Relaxed structures from a DFT study of an adlayer of atomic Cl on Cu(111)

They can include metastable forms and reference structures, such as a clean host or a free molecule. Learned potentials proposed many of the starting structures, and made any amorphous part.

A slab (ClCu64), relaxed in rev-vdW-DF2 with the first 32 atoms held:
65
Lattice="10.2041 0 0 -5.102 8.837 0 0 0 22.5" pbc="T T F"
Cu 1.276 0.736 6
Cu 3.826 0.736 6
Cu 6.378 0.736 6
Cu 8.929 0.736 6
Cu 0 2.946 6
Cu 2.551 2.946 6
Cu 5.102 2.946 6
Cu 7.653 2.946 6
Cu -1.276 5.155 6
Cu 1.275 5.155 6
Cu 3.826 5.155 6
Cu 6.378 5.155 6
Cu -2.551 7.364 6
Cu 0 7.364 6
Cu 2.551 7.364 6
Cu 5.102 7.364 6
Cu 0 0 8.083
Cu 2.551 0 8.083
Cu 5.102 0 8.083
Cu 7.653 0 8.083
Cu -1.276 2.209 8.083
Cu 1.275 2.209 8.083
Cu 3.826 2.209 8.083
Cu 6.378 2.209 8.083
Cu -2.551 4.418 8.083
Cu 0 4.418 8.083
Cu 2.551 4.418 8.083
Cu 5.102 4.418 8.083
Cu -3.827 6.628 8.083
Cu -1.276 6.628 8.083
Cu 1.276 6.628 8.083
Cu 3.826 6.628 8.083
Cu 2.521 1.489 10.137
Cu 5.072 1.489 10.139
Cu -1.304 3.7 10.147
Cu 1.248 3.697 10.139
Cu 3.796 3.698 10.137
Cu 6.347 3.696 10.138
Cu -2.578 5.906 10.147
Cu -0.03 5.906 10.147
Cu -1.304 8.119 10.138
Cu -0.04 1.482 10.164
Cu 7.636 1.479 10.162
Cu 2.522 5.92 10.164
Cu 5.071 5.92 10.162
Cu -3.868 8.112 10.162
Cu 1.261 8.111 10.162
Cu 3.797 8.116 10.17
Cu 1.271 0.774 12.184
Cu 3.79 0.755 12.204
Cu 6.31 0.773 12.185
Cu -0.031 2.98 12.2
Cu 2.516 2.964 12.204
Cu 5.066 2.965 12.204
Cu 7.612 2.978 12.201
Cu 3.79 5.137 12.184
Cu -1.311 5.173 12.212
Cu 1.228 5.162 12.2
Cu 6.353 5.161 12.201
Cu -2.57 7.379 12.201
Cu -0.05 7.381 12.201
Cu 5.104 7.361 12.247
Cu 8.898 0.8 12.252
Cu 2.479 7.356 12.252
Cl 3.788 8.12 14.094

A slab (ClCu64), relaxed in rev-vdW-DF2 with the first 32 atoms held:
65
Lattice="10.2041 0 0 -5.102 8.837 0 0 0 22.5" pbc="T T F"
Cu 1.276 0.736 6
Cu 3.826 0.736 6
Cu 6.378 0.736 6
Cu 8.929 0.736 6
Cu 0 2.946 6
Cu 2.551 2.946 6
Cu 5.102 2.946 6
Cu 7.653 2.946 6
Cu -1.276 5.155 6
Cu 1.275 5.155 6
Cu 3.826 5.155 6
Cu 6.378 5.155 6
Cu -2.551 7.364 6
Cu 0 7.364 6
Cu 2.551 7.364 6
Cu 5.102 7.364 6
Cu 0 0 8.083
Cu 2.551 0 8.083
Cu 5.102 0 8.083
Cu 7.653 0 8.083
Cu -1.276 2.209 8.083
Cu 1.275 2.209 8.083
Cu 3.826 2.209 8.083
Cu 6.378 2.209 8.083
Cu -2.551 4.418 8.083
Cu 0 4.418 8.083
Cu 2.551 4.418 8.083
Cu 5.102 4.418 8.083
Cu -3.827 6.628 8.083
Cu -1.276 6.628 8.083
Cu 1.276 6.628 8.083
Cu 3.826 6.628 8.083
Cu -0.026 1.488 10.136
Cu 2.517 1.488 10.136
Cu 5.071 1.487 10.142
Cu 7.627 1.488 10.145
Cu -1.302 3.697 10.145
Cu 3.795 3.696 10.142
Cu 6.348 3.699 10.149
Cu -2.579 5.911 10.142
Cu 5.074 5.911 10.142
Cu -3.857 8.122 10.136
Cu 1.244 3.719 10.171
Cu -0.021 5.913 10.165
Cu 2.516 5.912 10.163
Cu -1.289 8.108 10.17
Cu 1.247 8.108 10.165
Cu 3.779 8.11 10.171
Cu 1.24 0.757 12.205
Cu 3.78 0.773 12.201
Cu 6.345 0.793 12.179
Cu 8.904 0.772 12.2
Cu -0.043 2.949 12.2
Cu 2.524 2.951 12.199
Cu 5.067 2.965 12.211
Cu 7.615 2.968 12.212
Cu -1.341 5.155 12.179
Cu 3.826 5.155 12.179
Cu 6.343 5.175 12.211
Cu -2.606 7.386 12.201
Cu -0.084 7.413 12.249
Cu 5.084 7.384 12.199
Cu 1.238 5.119 12.252
Cu 2.563 7.414 12.252
Cl 1.243 6.646 14.081

A slab (Cl3Cu64), relaxed in rev-vdW-DF2 with the first 32 atoms held:
67
Lattice="10.2041 0 0 -5.102 8.837 0 0 0 22.5" pbc="T T F"
Cu 1.276 0.736 6
Cu 3.826 0.736 6
Cu 6.378 0.736 6
Cu 8.929 0.736 6
Cu 0 2.946 6
Cu 2.551 2.946 6
Cu 5.102 2.946 6
Cu 7.653 2.946 6
Cu -1.276 5.155 6
Cu 1.275 5.155 6
Cu 3.826 5.155 6
Cu 6.378 5.155 6
Cu -2.551 7.364 6
Cu 0 7.364 6
Cu 2.551 7.364 6
Cu 5.102 7.364 6
Cu 0 0 8.083
Cu 2.551 0 8.083
Cu 5.102 0 8.083
Cu 7.653 0 8.083
Cu -1.276 2.209 8.083
Cu 1.275 2.209 8.083
Cu 3.826 2.209 8.083
Cu 6.378 2.209 8.083
Cu -2.551 4.418 8.083
Cu 0 4.418 8.083
Cu 2.551 4.418 8.083
Cu 5.102 4.418 8.083
Cu -3.827 6.628 8.083
Cu -1.276 6.628 8.083
Cu 1.276 6.628 8.083
Cu 3.826 6.628 8.083
Cu 2.523 1.489 10.149
Cu 5.079 1.485 10.127
Cu 6.359 3.703 10.146
Cu -2.579 5.897 10.146
Cu -1.298 8.115 10.127
Cu -0.015 1.489 10.155
Cu 7.624 1.507 10.157
Cu -1.291 3.691 10.186
Cu 1.254 3.687 10.155
Cu 3.781 3.71 10.185
Cu -0.044 5.899 10.157
Cu 2.541 5.911 10.15
Cu 5.093 5.897 10.169
Cu -3.873 8.126 10.185
Cu 1.276 8.1 10.156
Cu 3.805 8.1 10.15
Cu 8.879 0.752 12.148
Cu 1.237 5.19 12.148
Cu 1.258 0.724 12.248
Cu 3.825 0.737 12.178
Cu 6.331 0.747 12.197
Cu 5.065 2.928 12.166
Cu 7.602 2.906 12.248
Cu -0.043 2.97 12.222
Cu 2.553 2.967 12.248
Cu 3.792 5.135 12.238
Cu -1.267 5.219 12.248
Cu 6.342 5.175 12.214
Cu -2.554 7.405 12.166
Cu -0.033 7.399 12.197
Cu 5.103 7.404 12.238
Cu 2.479 7.406 12.257
Cl 1.215 2.244 14.098
Cl 7.632 4.431 14.076
Cl 3.833 6.624 14.088

A slab (Cl3Cu64), relaxed in rev-vdW-DF2 with the first 32 atoms held:
67
Lattice="10.2041 0 0 -5.102 8.837 0 0 0 22.5" pbc="T T F"
Cu 1.276 0.736 6
Cu 3.826 0.736 6
Cu 6.378 0.736 6
Cu 8.929 0.736 6
Cu 0 2.946 6
Cu 2.551 2.946 6
Cu 5.102 2.946 6
Cu 7.653 2.946 6
Cu -1.276 5.155 6
Cu 1.275 5.155 6
Cu 3.826 5.155 6
Cu 6.378 5.155 6
Cu -2.551 7.364 6
Cu 0 7.364 6
Cu 2.551 7.364 6
Cu 5.102 7.364 6
Cu 0 0 8.083
Cu 2.551 0 8.083
Cu 5.102 0 8.083
Cu 7.653 0 8.083
Cu -1.276 2.209 8.083
Cu 1.275 2.209 8.083
Cu 3.826 2.209 8.083
Cu 6.378 2.209 8.083
Cu -2.551 4.418 8.083
Cu 0 4.418 8.083
Cu 2.551 4.418 8.083
Cu 5.102 4.418 8.083
Cu -3.827 6.628 8.083
Cu -1.276 6.628 8.083
Cu 1.276 6.628 8.083
Cu 3.826 6.628 8.083
Cu -1.296 3.698 10.127
Cu 1.266 3.696 10.148
Cu 3.802 3.699 10.146
Cu 6.361 3.695 10.12
Cu -1.31 8.119 10.142
Cu 1.273 8.107 10.149
Cu -0.013 1.466 10.18
Cu 2.526 1.496 10.172
Cu 5.059 1.475 10.153
Cu 7.65 1.48 10.15
Cu -2.571 5.93 10.158
Cu -0.004 5.887 10.161
Cu 2.533 5.906 10.184
Cu 5.064 5.906 10.181
Cu -3.852 8.109 10.169
Cu 3.811 8.112 10.159
Cu 1.224 0.782 12.224
Cu 3.857 0.771 12.238
Cu 6.345 0.771 12.173
Cu 2.529 2.945 12.211
Cu -0.06 2.974 12.163
Cu 5.121 2.959 12.165
Cu 7.627 2.974 12.198
Cu 6.372 5.144 12.186
Cu -1.31 5.159 12.197
Cu 3.845 5.157 12.238
Cu -2.568 7.325 12.247
Cu -0.021 7.375 12.16
Cu 2.491 7.392 12.229
Cu 5.087 7.35 12.221
Cu 8.888 0.797 12.255
Cu 1.199 5.184 12.253
Cl 2.54 0.031 14.064
Cl 2.533 4.403 14.079
Cl 3.799 8.107 14.086

A slab (Cl3Cu64), relaxed in rev-vdW-DF2 with the first 32 atoms held:
67
Lattice="10.2041 0 0 -5.102 8.837 0 0 0 22.5" pbc="T T F"
Cu 1.276 0.736 6
Cu 3.826 0.736 6
Cu 6.378 0.736 6
Cu 8.929 0.736 6
Cu 0 2.946 6
Cu 2.551 2.946 6
Cu 5.102 2.946 6
Cu 7.653 2.946 6
Cu -1.276 5.155 6
Cu 1.275 5.155 6
Cu 3.826 5.155 6
Cu 6.378 5.155 6
Cu -2.551 7.364 6
Cu 0 7.364 6
Cu 2.551 7.364 6
Cu 5.102 7.364 6
Cu 0 0 8.083
Cu 2.551 0 8.083
Cu 5.102 0 8.083
Cu 7.653 0 8.083
Cu -1.276 2.209 8.083
Cu 1.275 2.209 8.083
Cu 3.826 2.209 8.083
Cu 6.378 2.209 8.083
Cu -2.551 4.418 8.083
Cu 0 4.418 8.083
Cu 2.551 4.418 8.083
Cu 5.102 4.418 8.083
Cu -3.827 6.628 8.083
Cu -1.276 6.628 8.083
Cu 1.276 6.628 8.083
Cu 3.826 6.628 8.083
Cu 7.629 1.486 10.126
Cu -1.295 3.702 10.146
Cu 1.243 3.701 10.149
Cu 6.352 3.702 10.143
Cu -0.027 5.898 10.146
Cu 5.082 5.898 10.15
Cu -3.843 8.115 10.15
Cu -1.305 8.113 10.143
Cu 1.252 8.114 10.126
Cu 3.806 8.112 10.123
Cu -0.008 1.497 10.193
Cu 2.528 1.469 10.154
Cu 5.057 1.499 10.193
Cu 3.818 3.704 10.154
Cu -2.58 5.908 10.215
Cu 2.526 5.886 10.193
Cu 7.626 2.924 12.146
Cu 2.526 2.96 12.123
Cu 0.005 7.399 12.146
Cu 6.368 0.742 12.194
Cu 8.877 0.74 12.196
Cu 3.833 0.761 12.249
Cu -0.044 2.925 12.248
Cu 5.084 2.928 12.249
Cu -1.322 5.182 12.235
Cu 1.271 5.204 12.248
Cu 6.362 5.182 12.24
Cu -2.583 7.364 12.24
Cu 2.522 7.407 12.196
Cu 5.043 7.398 12.151
Cu 1.209 0.761 12.25
Cu 3.772 5.2 12.25
Cl 2.525 0.021 14.103
Cl -0.018 4.429 14.092
Cl 5.071 4.431 14.103

A slab (Cl3Cu64), relaxed in rev-vdW-DF2 with the first 32 atoms held:
67
Lattice="10.2041 0 0 -5.102 8.837 0 0 0 22.5" pbc="T T F"
Cu 1.276 0.736 6
Cu 3.826 0.736 6
Cu 6.378 0.736 6
Cu 8.929 0.736 6
Cu 0 2.946 6
Cu 2.551 2.946 6
Cu 5.102 2.946 6
Cu 7.653 2.946 6
Cu -1.276 5.155 6
Cu 1.275 5.155 6
Cu 3.826 5.155 6
Cu 6.378 5.155 6
Cu -2.551 7.364 6
Cu 0 7.364 6
Cu 2.551 7.364 6
Cu 5.102 7.364 6
Cu 0 0 8.083
Cu 2.551 0 8.083
Cu 5.102 0 8.083
Cu 7.653 0 8.083
Cu -1.276 2.209 8.083
Cu 1.275 2.209 8.083
Cu 3.826 2.209 8.083
Cu 6.378 2.209 8.083
Cu -2.551 4.418 8.083
Cu 0 4.418 8.083
Cu 2.551 4.418 8.083
Cu 5.102 4.418 8.083
Cu -3.827 6.628 8.083
Cu -1.276 6.628 8.083
Cu 1.276 6.628 8.083
Cu 3.826 6.628 8.083
Cu 2.528 1.474 10.148
Cu 7.616 1.479 10.15
Cu -1.292 3.699 10.143
Cu 1.244 3.7 10.145
Cu 3.81 3.698 10.128
Cu 6.361 3.698 10.125
Cu 5.086 5.907 10.131
Cu -3.842 8.117 10.143
Cu 3.792 8.108 10.145
Cu -0.009 1.498 10.177
Cu 5.072 1.469 10.184
Cu -2.56 5.912 10.194
Cu -0.024 5.906 10.177
Cu 2.508 5.91 10.185
Cu -1.291 8.11 10.174
Cu 1.255 8.114 10.159
Cu 2.562 2.982 12.142
Cu 1.208 0.762 12.232
Cu 3.813 0.805 12.235
Cu 8.902 0.757 12.167
Cu -0.041 2.927 12.237
Cu 5.083 2.99 12.195
Cu 7.601 2.963 12.165
Cu -1.343 5.167 12.249
Cu 1.3 5.164 12.238
Cu 3.827 5.165 12.197
Cu 6.332 5.16 12.2
Cu -2.601 7.343 12.244
Cu -0.024 7.372 12.202
Cu 5.062 7.359 12.166
Cu 6.366 0.798 12.255
Cu 2.569 7.377 12.251
Cl 2.527 0.02 14.073
Cl 0.008 4.428 14.082
Cl 1.22 8.113 14.086

A slab (Cl4Cu64), relaxed in rev-vdW-DF2 with the first 32 atoms held:
68
Lattice="10.2041 0 0 -5.102 8.837 0 0 0 22.5" pbc="T T F"
Cu 1.276 0.736 6
Cu 3.826 0.736 6
Cu 6.378 0.736 6
Cu 8.929 0.736 6
Cu 0 2.946 6
Cu 2.551 2.946 6
Cu 5.102 2.946 6
Cu 7.653 2.946 6
Cu -1.276 5.155 6
Cu 1.275 5.155 6
Cu 3.826 5.155 6
Cu 6.378 5.155 6
Cu -2.551 7.364 6
Cu 0 7.364 6
Cu 2.551 7.364 6
Cu 5.102 7.364 6
Cu 0 0 8.083
Cu 2.551 0 8.083
Cu 5.102 0 8.083
Cu 7.653 0 8.083
Cu -1.276 2.209 8.083
Cu 1.275 2.209 8.083
Cu 3.826 2.209 8.083
Cu 6.378 2.209 8.083
Cu -2.551 4.418 8.083
Cu 0 4.418 8.083
Cu 2.551 4.418 8.083
Cu 5.102 4.418 8.083
Cu -3.827 6.628 8.083
Cu -1.276 6.628 8.083
Cu 1.276 6.628 8.083
Cu 3.826 6.628 8.083
Cu 1.261 3.682 10.136
Cu 6.37 3.696 10.137
Cu 5.106 5.885 10.149
Cu 3.8 8.116 10.139
Cu -0.029 1.478 10.168
Cu 2.538 1.481 10.169
Cu 5.092 1.466 10.173
Cu 7.633 1.497 10.164
Cu -1.28 3.688 10.168
Cu 3.786 3.689 10.15
Cu -2.57 5.905 10.172
Cu -0.038 5.903 10.172
Cu 2.537 5.928 10.154
Cu -3.831 8.125 10.172
Cu -1.291 8.11 10.153
Cu 1.255 8.108 10.169
Cu 1.237 0.71 12.226
Cu 8.929 0.747 12.207
Cu 3.824 0.774 12.223
Cu 6.333 0.782 12.225
Cu 7.617 2.945 12.205
Cu -0.02 2.983 12.206
Cu 5.061 2.974 12.158
Cu -1.262 5.175 12.23
Cu 1.277 5.177 12.157
Cu 3.805 5.172 12.188
Cu -2.599 7.37 12.228
Cu -0.006 7.352 12.22
Cu 5.076 7.353 12.16
Cu 2.568 2.995 12.25
Cu 6.307 5.18 12.251
Cu 2.539 7.33 12.255
Cl 7.656 0.065 14.069
Cl 1.229 2.199 14.067
Cl -2.532 4.39 14.072
Cl -1.307 8.112 14.074

A slab (Cl4Cu64), relaxed in rev-vdW-DF2 with the first 32 atoms held:
68
Lattice="10.2041 0 0 -5.102 8.837 0 0 0 22.5" pbc="T T F"
Cu 1.276 0.736 6
Cu 3.826 0.736 6
Cu 6.378 0.736 6
Cu 8.929 0.736 6
Cu 0 2.946 6
Cu 2.551 2.946 6
Cu 5.102 2.946 6
Cu 7.653 2.946 6
Cu -1.276 5.155 6
Cu 1.275 5.155 6
Cu 3.826 5.155 6
Cu 6.378 5.155 6
Cu -2.551 7.364 6
Cu 0 7.364 6
Cu 2.551 7.364 6
Cu 5.102 7.364 6
Cu 0 0 8.083
Cu 2.551 0 8.083
Cu 5.102 0 8.083
Cu 7.653 0 8.083
Cu -1.276 2.209 8.083
Cu 1.275 2.209 8.083
Cu 3.826 2.209 8.083
Cu 6.378 2.209 8.083
Cu -2.551 4.418 8.083
Cu 0 4.418 8.083
Cu 2.551 4.418 8.083
Cu 5.102 4.418 8.083
Cu -3.827 6.628 8.083
Cu -1.276 6.628 8.083
Cu 1.276 6.628 8.083
Cu 3.826 6.628 8.083
Cu 2.531 1.474 10.147
Cu 7.633 1.474 10.147
Cu -1.286 3.699 10.147
Cu 1.251 3.696 10.141
Cu 3.816 3.699 10.147
Cu 6.353 3.696 10.141
Cu -0.02 5.892 10.147
Cu 5.082 5.892 10.147
Cu -3.837 8.117 10.147
Cu -1.3 8.115 10.141
Cu 1.265 8.117 10.147
Cu 3.802 8.115 10.141
Cu -0.024 1.486 10.224
Cu 5.078 1.486 10.224
Cu -2.575 5.905 10.224
Cu 2.527 5.905 10.224
Cu 2.531 2.957 12.128
Cu 7.633 2.957 12.128
Cu -0.02 7.376 12.128
Cu 5.082 7.376 12.128
Cu 1.234 0.76 12.252
Cu 3.818 0.761 12.253
Cu 6.337 0.76 12.251
Cu 8.919 0.76 12.252
Cu -0.026 2.941 12.252
Cu 5.077 2.941 12.252
Cu -1.316 5.178 12.252
Cu 1.267 5.179 12.252
Cu 3.785 5.178 12.252
Cu 6.369 5.179 12.252
Cu -2.577 7.359 12.253
Cu 2.525 7.36 12.252
Cl 2.531 0.011 14.117
Cl 7.631 0.012 14.117
Cl -0.021 4.43 14.117
Cl 5.081 4.43 14.117

A slab (Cl4Cu64), relaxed in rev-vdW-DF2 with the first 32 atoms held:
68
Lattice="10.2041 0 0 -5.102 8.837 0 0 0 22.5" pbc="T T F"
Cu 1.276 0.736 6
Cu 3.826 0.736 6
Cu 6.378 0.736 6
Cu 8.929 0.736 6
Cu 0 2.946 6
Cu 2.551 2.946 6
Cu 5.102 2.946 6
Cu 7.653 2.946 6
Cu -1.276 5.155 6
Cu 1.275 5.155 6
Cu 3.826 5.155 6
Cu 6.378 5.155 6
Cu -2.551 7.364 6
Cu 0 7.364 6
Cu 2.551 7.364 6
Cu 5.102 7.364 6
Cu 0 0 8.083
Cu 2.551 0 8.083
Cu 5.102 0 8.083
Cu 7.653 0 8.083
Cu -1.276 2.209 8.083
Cu 1.275 2.209 8.083
Cu 3.826 2.209 8.083
Cu 6.378 2.209 8.083
Cu -2.551 4.418 8.083
Cu 0 4.418 8.083
Cu 2.551 4.418 8.083
Cu 5.102 4.418 8.083
Cu -3.827 6.628 8.083
Cu -1.276 6.628 8.083
Cu 1.276 6.628 8.083
Cu 3.826 6.628 8.083
Cu -0.012 1.49 10.143
Cu 5.081 1.474 10.143
Cu 1.254 3.683 10.143
Cu 6.366 3.7 10.143
Cu -2.572 5.893 10.143
Cu 2.539 5.909 10.143
Cu -1.287 8.118 10.143
Cu 3.805 8.102 10.143
Cu 2.545 1.476 10.17
Cu 7.607 1.499 10.178
Cu -1.282 3.686 10.17
Cu 3.781 3.708 10.178
Cu -0.046 5.918 10.178
Cu 5.096 5.895 10.17
Cu -3.872 8.127 10.178
Cu 1.269 8.104 10.17
Cu 8.9 0.753 12.141
Cu 5.073 2.962 12.141
Cu 1.247 5.171 12.141
Cu -2.58 7.381 12.141
Cu 1.246 0.717 12.241
Cu 3.793 0.756 12.22
Cu 6.379 0.772 12.241
Cu 7.623 2.926 12.241
Cu -0.034 2.965 12.22
Cu 2.553 2.981 12.241
Cu 3.797 5.136 12.241
Cu -1.274 5.19 12.241
Cu 6.344 5.174 12.22
Cu -0.03 7.345 12.241
Cu 2.517 7.384 12.22
Cu 5.104 7.4 12.241
Cl 5.082 0.011 14.09
Cl 1.256 2.221 14.09
Cl 7.633 4.43 14.09
Cl 3.807 6.639 14.09

A slab (Cl4Cu64), relaxed in rev-vdW-DF2 with the first 32 atoms held:
68
Lattice="10.2041 0 0 -5.102 8.837 0 0 0 22.5" pbc="T T F"
Cu 1.276 0.736 6
Cu 3.826 0.736 6
Cu 6.378 0.736 6
Cu 8.929 0.736 6
Cu 0 2.946 6
Cu 2.551 2.946 6
Cu 5.102 2.946 6
Cu 7.653 2.946 6
Cu -1.276 5.155 6
Cu 1.275 5.155 6
Cu 3.826 5.155 6
Cu 6.378 5.155 6
Cu -2.551 7.364 6
Cu 0 7.364 6
Cu 2.551 7.364 6
Cu 5.102 7.364 6
Cu 0 0 8.083
Cu 2.551 0 8.083
Cu 5.102 0 8.083
Cu 7.653 0 8.083
Cu -1.276 2.209 8.083
Cu 1.275 2.209 8.083
Cu 3.826 2.209 8.083
Cu 6.378 2.209 8.083
Cu -2.551 4.418 8.083
Cu 0 4.418 8.083
Cu 2.551 4.418 8.083
Cu 5.102 4.418 8.083
Cu -3.827 6.628 8.083
Cu -1.276 6.628 8.083
Cu 1.276 6.628 8.083
Cu 3.826 6.628 8.083
Cu 2.536 1.477 10.145
Cu -1.298 3.683 10.138
Cu 1.233 3.687 10.144
Cu 3.819 3.698 10.14
Cu -0.018 5.919 10.142
Cu 5.085 5.887 10.148
Cu -3.833 8.116 10.145
Cu 1.254 8.113 10.148
Cu -0.012 1.478 10.173
Cu 5.074 1.49 10.201
Cu 7.624 1.483 10.165
Cu 6.372 3.684 10.171
Cu -2.597 5.911 10.183
Cu 2.553 5.91 10.172
Cu -1.284 8.11 10.164
Cu 3.79 8.13 10.171
Cu 2.515 2.978 12.141
Cu 5.076 7.372 12.139
Cu 8.915 0.712 12.229
Cu 1.239 0.757 12.216
Cu 3.8 0.777 12.227
Cu 6.347 0.759 12.222
Cu 5.064 2.938 12.236
Cu 0.013 3 12.242
Cu 7.628 2.975 12.216
Cu -1.285 5.176 12.156
Cu 1.248 5.153 12.169
Cu 3.771 5.179 12.248
Cu 6.384 5.188 12.245
Cu -2.572 7.341 12.243
Cu -0.023 7.333 12.221
Cu 2.544 7.357 12.243
Cl 2.507 0.015 14.084
Cl 8.917 2.201 14.071
Cl 5.106 4.413 14.094
Cl 1.241 8.147 14.087

A slab (Cl5Cu64), relaxed in rev-vdW-DF2 with the first 32 atoms held:
69
Lattice="10.2041 0 0 -5.102 8.837 0 0 0 22.5" pbc="T T F"
Cu 1.276 0.736 6
Cu 3.826 0.736 6
Cu 6.378 0.736 6
Cu 8.929 0.736 6
Cu 0 2.946 6
Cu 2.551 2.946 6
Cu 5.102 2.946 6
Cu 7.653 2.946 6
Cu -1.276 5.155 6
Cu 1.275 5.155 6
Cu 3.826 5.155 6
Cu 6.378 5.155 6
Cu -2.551 7.364 6
Cu 0 7.364 6
Cu 2.551 7.364 6
Cu 5.102 7.364 6
Cu 0 0 8.083
Cu 2.551 0 8.083
Cu 5.102 0 8.083
Cu 7.653 0 8.083
Cu -1.276 2.209 8.083
Cu 1.275 2.209 8.083
Cu 3.826 2.209 8.083
Cu 6.378 2.209 8.083
Cu -2.551 4.418 8.083
Cu 0 4.418 8.083
Cu 2.551 4.418 8.083
Cu 5.102 4.418 8.083
Cu -3.827 6.628 8.083
Cu -1.276 6.628 8.083
Cu 1.276 6.628 8.083
Cu 3.826 6.628 8.083
Cu 2.532 1.464 10.144
Cu 7.649 1.493 10.148
Cu -0.014 5.899 10.141
Cu 0.004 1.471 10.167
Cu 5.064 1.495 10.166
Cu -1.297 3.689 10.177
Cu 1.243 3.692 10.159
Cu 3.833 3.708 10.168
Cu 6.374 3.683 10.151
Cu -2.564 5.907 10.183
Cu 2.535 5.895 10.158
Cu 5.096 5.895 10.154
Cu -3.852 8.11 10.177
Cu -1.28 8.104 10.155
Cu 1.269 8.09 10.163
Cu 3.811 8.116 10.155
Cu 6.349 0.737 12.148
Cu 2.55 2.963 12.146
Cu 8.886 0.73 12.208
Cu 1.252 0.772 12.244
Cu 3.843 0.767 12.238
Cu 5.066 2.937 12.247
Cu 7.634 2.938 12.24
Cu 0.016 2.97 12.222
Cu 1.276 5.142 12.208
Cu 3.791 5.133 12.226
Cu -1.294 5.162 12.215
Cu 6.374 5.173 12.209
Cu -2.573 7.351 12.217
Cu 0.002 7.393 12.218
Cu 2.509 7.405 12.219
Cu 5.105 7.375 12.204
Cl -0.647 1.838 14.12
Cl 6.322 3.744 14.084
Cl -0.022 5.866 14.068
Cl 3.833 6.673 14.052
Cl -2.515 8.797 14.07

A slab (Cl5Cu64), relaxed in rev-vdW-DF2 with the first 32 atoms held:
69
Lattice="10.2041 0 0 -5.102 8.837 0 0 0 22.5" pbc="T T F"
Cu 1.276 0.736 6
Cu 3.826 0.736 6
Cu 6.378 0.736 6
Cu 8.929 0.736 6
Cu 0 2.946 6
Cu 2.551 2.946 6
Cu 5.102 2.946 6
Cu 7.653 2.946 6
Cu -1.276 5.155 6
Cu 1.275 5.155 6
Cu 3.826 5.155 6
Cu 6.378 5.155 6
Cu -2.551 7.364 6
Cu 0 7.364 6
Cu 2.551 7.364 6
Cu 5.102 7.364 6
Cu 0 0 8.083
Cu 2.551 0 8.083
Cu 5.102 0 8.083
Cu 7.653 0 8.083
Cu -1.276 2.209 8.083
Cu 1.275 2.209 8.083
Cu 3.826 2.209 8.083
Cu 6.378 2.209 8.083
Cu -2.551 4.418 8.083
Cu 0 4.418 8.083
Cu 2.551 4.418 8.083
Cu 5.102 4.418 8.083
Cu -3.827 6.628 8.083
Cu -1.276 6.628 8.083
Cu 1.276 6.628 8.083
Cu 3.826 6.628 8.083
Cu -0.02 1.466 10.147
Cu -2.566 5.9 10.145
Cu 2.511 1.496 10.171
Cu 5.097 1.494 10.152
Cu 7.656 1.472 10.172
Cu -1.309 3.694 10.163
Cu 1.281 3.709 10.172
Cu 3.822 3.683 10.156
Cu 6.354 3.69 10.182
Cu -0.017 5.896 10.162
Cu 2.544 5.896 10.158
Cu 5.087 5.909 10.188
Cu -3.833 8.105 10.159
Cu -1.283 8.091 10.167
Cu 1.259 8.117 10.159
Cu 3.8 8.111 10.182
Cu -0.002 2.965 12.15
Cu 3.796 0.738 12.154
Cu 6.333 0.732 12.216
Cu 1.29 0.769 12.246
Cu 5.082 2.938 12.249
Cu 7.668 2.972 12.23
Cu -1.277 5.144 12.215
Cu 1.24 5.135 12.233
Cu 3.821 5.175 12.216
Cu 6.357 5.162 12.222
Cu -2.55 7.394 12.226
Cu -0.044 7.406 12.226
Cu 2.554 7.377 12.21
Cu 5.079 7.352 12.225
Cu 8.905 0.773 12.251
Cu 2.514 2.938 12.255
Cl 7.014 1.836 14.128
Cl 3.767 3.751 14.094
Cl -2.577 5.862 14.077
Cl 1.28 6.678 14.06
Cl -5.07 8.799 14.078

A slab (Cl5Cu64), relaxed in rev-vdW-DF2 with the first 32 atoms held:
69
Lattice="10.2041 0 0 -5.102 8.837 0 0 0 22.5" pbc="T T F"
Cu 1.276 0.736 6
Cu 3.826 0.736 6
Cu 6.378 0.736 6
Cu 8.929 0.736 6
Cu 0 2.946 6
Cu 2.551 2.946 6
Cu 5.102 2.946 6
Cu 7.653 2.946 6
Cu -1.276 5.155 6
Cu 1.275 5.155 6
Cu 3.826 5.155 6
Cu 6.378 5.155 6
Cu -2.551 7.364 6
Cu 0 7.364 6
Cu 2.551 7.364 6
Cu 5.102 7.364 6
Cu 0 0 8.083
Cu 2.551 0 8.083
Cu 5.102 0 8.083
Cu 7.653 0 8.083
Cu -1.276 2.209 8.083
Cu 1.275 2.209 8.083
Cu 3.826 2.209 8.083
Cu 6.378 2.209 8.083
Cu -2.551 4.418 8.083
Cu 0 4.418 8.083
Cu 2.551 4.418 8.083
Cu 5.102 4.418 8.083
Cu -3.827 6.628 8.083
Cu -1.276 6.628 8.083
Cu 1.276 6.628 8.083
Cu 3.826 6.628 8.083
Cu 5.083 5.885 10.141
Cu -3.832 8.118 10.138
Cu -0.008 1.487 10.192
Cu 2.536 1.49 10.165
Cu 5.08 1.487 10.209
Cu 7.624 1.479 10.169
Cu -1.283 3.676 10.154
Cu 1.242 3.687 10.162
Cu 3.807 3.692 10.159
Cu 6.375 3.685 10.165
Cu -2.594 5.914 10.176
Cu 0.003 5.906 10.158
Cu 2.545 5.899 10.188
Cu -1.283 8.109 10.157
Cu 1.258 8.114 10.151
Cu 3.792 8.13 10.168
Cu -1.301 5.179 12.147
Cu 5.08 7.373 12.135
Cu 1.23 0.73 12.216
Cu 8.922 0.711 12.237
Cu 3.816 0.765 12.234
Cu 6.354 0.753 12.241
Cu 2.542 2.945 12.194
Cu 5.08 2.933 12.239
Cu 7.625 2.981 12.218
Cu 1.246 5.188 12.226
Cu 3.81 5.198 12.235
Cu 6.393 5.195 12.238
Cu -2.571 7.343 12.241
Cu -0.036 7.344 12.214
Cu 2.556 7.372 12.237
Cu -0.017 2.977 12.293
Cl 2.513 0.021 14.078
Cl 8.659 2.087 14.102
Cl 1.526 3.847 14.097
Cl 5.167 4.415 14.082
Cl 1.209 8.066 14.08
